Relaxed surfaces of BiZn2Li3O6 (Fddd)

Miller indices refer to the conventional cell with roughly a = 6.1 Å, b = 8.7 Å, c = 18.2 Å. A slab's termination, or an adsorbate's site, needn't be the most stable one. Unless it was free, the lattice is the bulk crystal's, which may come from another functional.

A (011) slab (6 Bi, 18 Li, 36 O and 12 Zn atoms), relaxed in r2SCAN+rVV10:
72
Lattice="6.0265 0 0 0 10.0973 0 0 0 26.068" pbc="T T F"
O 0.725 2.295 7.298
O 2.288 7.343 7.298
Zn 2.094 3.431 7.9
Zn 0.919 8.48 7.9
Li 5.333 3.7 7.996
Li 3.707 8.749 7.996
O 3.583 4.544 8.28
O 5.456 9.593 8.28
O 0.734 4.862 8.635
O 2.279 9.91 8.635
Bi 0.632 1.098 8.966
Bi 2.381 6.147 8.966
Li 3.559 1.111 9.489
Li 5.48 6.159 9.489
O 5.139 2.32 9.745
O 3.901 7.369 9.745
O 2.118 2.432 9.793
O 0.896 7.481 9.793
Li 3.731 3.703 10.34
Li 5.309 8.752 10.34
Zn 0.861 3.895 10.497
Zn 2.152 8.944 10.497
O 0.64 0.193 10.925
O 2.373 5.242 10.925
O 3.715 0.081 11.149
O 5.325 5.13 11.149
Zn 5.279 1.488 11.689
Zn 3.761 6.537 11.689
Li 2.181 1.61 11.759
Li 0.832 6.659 11.759
O 0.722 2.926 12.349
O 2.292 7.975 12.349
O 3.803 2.861 12.444
O 5.237 7.91 12.444
Li 2.289 4.246 13.034
Bi 5.261 4.246 13.034
Li 0.724 9.295 13.034
Bi 3.779 9.295 13.034
O 5.237 0.583 13.624
O 3.803 5.631 13.624
O 2.292 0.518 13.719
O 0.722 5.567 13.719
Li 0.832 1.834 14.309
Li 2.181 6.882 14.309
Zn 3.761 1.956 14.379
Zn 5.279 7.004 14.379
O 5.325 3.363 14.919
O 3.715 8.412 14.919
O 2.373 3.251 15.143
O 0.64 8.3 15.143
Zn 0.861 4.597 15.57
Zn 2.152 9.646 15.57
Li 3.731 4.789 15.728
Li 5.309 9.838 15.728
O 0.896 1.012 16.275
O 3.901 1.124 16.323
O 2.118 6.061 16.275
O 5.139 6.173 16.323
Li 5.48 2.333 16.579
Li 3.559 7.382 16.579
Bi 2.381 2.346 17.102
Bi 0.632 7.395 17.102
O 0.734 3.631 17.433
O 2.279 8.68 17.433
O 3.583 3.948 17.788
O 5.456 8.997 17.788
Li 5.333 4.793 18.072
Li 3.707 9.841 18.072
Zn 0.919 0.013 18.168
Zn 2.094 5.062 18.168
O 2.288 1.149 18.77
O 0.725 6.198 18.77

A (103) slab (10 Bi, 30 Li, 60 O and 20 Zn atoms), relaxed in r2SCAN+rVV10:
120
Lattice="8.6702 0 0 0 12.8406 0 0 0 23.1895" pbc="T T F"
O 7.665 6.32 7.134
O 5.34 12.74 7.134
Bi 3.281 0.002 7.318
O 1.228 0.108 7.299
Li 7.566 0.16 7.321
O 3.559 2.084 7.268
Zn 5.583 2.084 7.347
O 7.505 2.183 7.326
Li 3.203 4.162 7.333
O 1.035 4.344 7.273
Bi 1.054 6.423 7.318
O 3.107 6.528 7.299
Li 5.439 6.58 7.321
O 0.776 8.504 7.268
Zn 7.422 8.505 7.347
O 5.5 8.603 7.326
Li 1.132 10.582 7.333
O 3.3 10.764 7.273
Li 0.768 2.142 7.442
Zn 7.631 4.17 7.363
O 5.51 4.311 7.358
Li 3.567 8.562 7.442
Zn 5.374 10.59 7.363
O 7.496 10.731 7.358
Zn 1.103 0.025 9.422
O 3.252 0.056 9.393
Li 7.529 2.076 9.384
O 3.327 4.322 9.408
Bi 5.437 4.337 9.43
Zn 3.232 6.445 9.422
O 1.084 6.476 9.393
Li 5.476 8.497 9.384
O 1.008 10.743 9.408
Bi 7.568 10.758 9.43
O 7.66 0.025 9.467
O 1.191 2.181 9.482
Zn 3.29 2.2 9.475
O 5.382 2.217 9.505
Li 1.078 4.315 9.456
O 7.535 4.373 9.499
O 5.346 6.445 9.467
Zn 1.045 8.62 9.475
O 3.144 8.601 9.482
O 7.624 8.637 9.505
Li 3.257 10.735 9.456
O 5.471 10.793 9.499
Li 5.362 0.09 9.647
Li 7.643 6.51 9.647
O 5.457 4.372 11.533
Li 1.087 6.396 11.53
O 7.548 10.792 11.533
Li 3.248 12.816 11.53
O 1.066 0.102 11.559
Zn 7.59 0.096 11.606
Bi 1.108 2.206 11.595
O 3.194 2.206 11.595
Li 5.388 2.206 11.595
O 7.692 2.206 11.595
O 1.066 4.309 11.63
Zn 7.59 4.316 11.583
O 3.269 6.522 11.559
Zn 5.415 6.516 11.606
O 1.141 8.626 11.595
Bi 3.227 8.626 11.595
O 5.313 8.626 11.595
Li 7.617 8.626 11.595
O 3.269 10.73 11.63
Zn 5.415 10.736 11.583
O 5.457 0.04 11.656
Li 3.248 4.436 11.659
O 7.548 6.46 11.656
Li 1.087 10.857 11.659
Li 5.362 4.322 13.542
Li 7.643 10.742 13.542
O 7.535 0.039 13.69
Li 1.078 0.097 13.734
O 1.191 2.23 13.707
Zn 3.29 2.211 13.714
O 5.382 2.195 13.685
O 7.66 4.387 13.722
Li 3.257 6.517 13.734
O 5.471 6.459 13.69
Zn 1.045 8.632 13.714
O 7.624 8.615 13.685
O 3.144 8.651 13.707
O 5.346 10.807 13.722
O 3.327 0.089 13.781
Bi 5.437 0.074 13.76
Li 7.529 2.335 13.806
Zn 1.103 4.387 13.768
O 3.252 4.356 13.796
O 1.008 6.509 13.781
Bi 7.568 6.495 13.76
Li 5.476 8.756 13.806
O 1.084 10.776 13.796
Zn 3.232 10.807 13.768
Li 0.768 2.27 15.748
Li 3.567 8.69 15.748
O 5.51 0.101 15.831
Zn 7.631 0.242 15.826
Zn 5.583 2.327 15.842
O 7.496 6.521 15.831
Zn 5.374 6.662 15.826
Zn 7.422 8.748 15.842
O 1.035 0.068 15.917
Li 3.203 0.25 15.857
O 7.505 2.228 15.863
O 3.559 2.328 15.921
O 1.228 4.304 15.891
Li 7.566 4.252 15.868
Bi 3.281 4.409 15.872
O 3.3 6.488 15.917
Li 1.132 6.67 15.857
O 5.5 8.649 15.863
O 0.776 8.748 15.921
O 3.107 10.724 15.891
Li 5.439 10.672 15.868
Bi 1.054 10.83 15.872
O 5.34 4.512 16.055
O 7.665 10.932 16.055

A (010) slab (6 Bi, 18 Li, 36 O and 12 Zn atoms), relaxed in r2SCAN+rVV10:
72
Lattice="6.0265 0 0 -3.0133 9.1194 0 0 0 25.4503" pbc="T T F"
O -0.639 5.321 7.159
O 2.146 8.358 7.159
Li 0.659 0.822 7.31
Zn 3.933 0.872 7.349
O -0.753 2.28 7.309
Zn 0.587 3.687 7.349
Li 3.861 3.737 7.31
O 2.207 5.348 7.339
Bi 0.753 6.84 7.328
O -0.701 8.332 7.339
O 2.26 2.28 7.381
Li -2.26 6.84 7.437
Li -0.753 2.28 9.383
O 0.753 6.84 9.396
O 0.792 0.765 9.528
O 3.726 0.767 9.454
Bi 2.26 2.28 9.467
O 0.794 3.792 9.454
O 3.728 3.795 9.528
Li -0.725 5.191 9.542
Zn 2.26 5.332 9.464
O -2.26 6.84 9.53
Zn -0.753 8.347 9.464
Li 2.231 8.488 9.542
Li 3.765 0.658 11.641
Zn 0.753 0.799 11.643
O 2.26 2.28 11.561
Zn 3.767 3.761 11.643
Li 0.755 3.902 11.641
O 2.299 5.34 11.587
Bi -2.26 6.84 11.633
Li 0.753 6.84 11.618
O -0.793 8.339 11.587
O -0.753 2.28 11.73
O -0.788 5.336 11.685
O 2.294 8.343 11.685
O -2.26 6.84 13.72
O 0.719 0.776 13.765
Bi -0.753 2.28 13.818
Li 2.26 2.28 13.833
O 3.801 3.783 13.765
Li 2.258 5.217 13.81
Zn -0.754 5.358 13.807
Zn 2.26 8.321 13.807
Li -0.751 8.462 13.81
O 3.806 0.78 13.864
O 0.714 3.779 13.864
O 0.753 6.84 13.889
Li 0.782 0.632 15.909
O -0.753 2.28 15.92
Li 3.738 3.928 15.909
O -0.715 5.325 15.922
O 2.222 8.354 15.922
Zn 3.766 0.773 15.987
Zn 0.753 3.787 15.987
O 2.22 5.327 15.996
Bi 0.753 6.84 15.983
O -0.713 8.352 15.996
O 2.26 2.28 16.054
Li -2.26 6.84 16.067
Li -0.753 2.28 18.013
O 3.714 0.788 18.112
Bi 2.26 2.28 18.123
O 0.806 3.772 18.112
Li -0.847 5.382 18.14
Zn 2.426 5.432 18.102
O -2.26 6.84 18.141
O 0.753 6.84 18.07
Zn -0.919 8.247 18.102
Li 2.354 8.297 18.14
O 0.867 0.762 18.291
O 3.653 3.798 18.291

A (113) slab (6 Bi, 18 Li, 36 O and 12 Zn atoms), relaxed in r2SCAN+rVV10:
72
Lattice="5.2795 0 0 0.12 11.7584 0 0 0 26.9331" pbc="T T F"
O 4.488 6.767 7.362
Li 3.681 8.492 7.485
O 1.939 8.248 8.054
O 0.435 11.729 8.203
Zn 3.084 6.034 8.306
Zn 1.118 9.98 8.332
O 1.524 5.347 9.009
Bi 0.411 7.154 9.022
O 4.725 9.061 9.09
Li 3.971 11.538 9.121
O 2.873 1.536 9.255
Li 1.971 3.429 9.466
Bi 1.152 0.71 9.962
O 4.114 6.244 10.086
O 2.104 10.475 10.104
Li 3.027 8.749 10.235
O 0.315 2.628 10.25
Li 4.813 4.404 10.346
O 1.241 7.627 10.912
Zn 0.384 9.686 11.021
O 4.867 11.664 10.981
Zn 3.796 1.802 11.062
Li 2.23 5.758 11.098
O 2.97 3.777 11.19
O 2.017 1.035 11.947
Zn 4.83 6.846 11.981
O 4.012 8.811 11.956
Li 2.998 10.956 11.977
Zn 1.199 2.925 12.149
O 0.301 4.891 12.161
Li 2.136 7.989 12.92
O 1.208 9.987 12.945
Li 0.286 0.326 12.975
O 4.686 2.247 13.033
O 3.04 6.108 13.008
Bi 3.832 4.158 13.065
O 0.279 7.3 13.925
Bi 4.767 9.25 13.868
O 3.914 11.162 13.9
Li 2.914 1.324 13.958
O 2.111 3.422 13.988
Li 1.184 5.419 14.013
O 3.019 8.518 14.772
Zn 2.121 10.484 14.784
O 1.183 0.615 14.986
Li 0.322 2.452 14.956
O 4.587 4.598 14.978
Zn 3.769 6.562 14.952
O 0.35 9.631 15.743
Li 1.089 7.65 15.835
Zn 2.935 3.723 15.912
Zn 4.804 11.606 15.871
O 3.732 1.745 15.952
O 2.079 5.781 16.021
Li 3.786 9.005 16.588
Li 0.292 4.66 16.699
O 3.005 10.78 16.683
O 1.216 2.933 16.829
O 4.486 7.164 16.848
Bi 2.048 0.94 16.971
Li 1.349 9.979 17.467
O 0.327 0.113 17.678
Li 4.628 1.87 17.812
O 3.874 4.347 17.844
Bi 2.909 6.254 17.911
O 1.796 8.062 17.925
Zn 2.202 3.428 18.602
Zn 0.236 7.375 18.627
O 2.885 1.679 18.73
O 1.38 5.161 18.879
Li 4.918 4.916 19.448
O 4.111 6.641 19.571
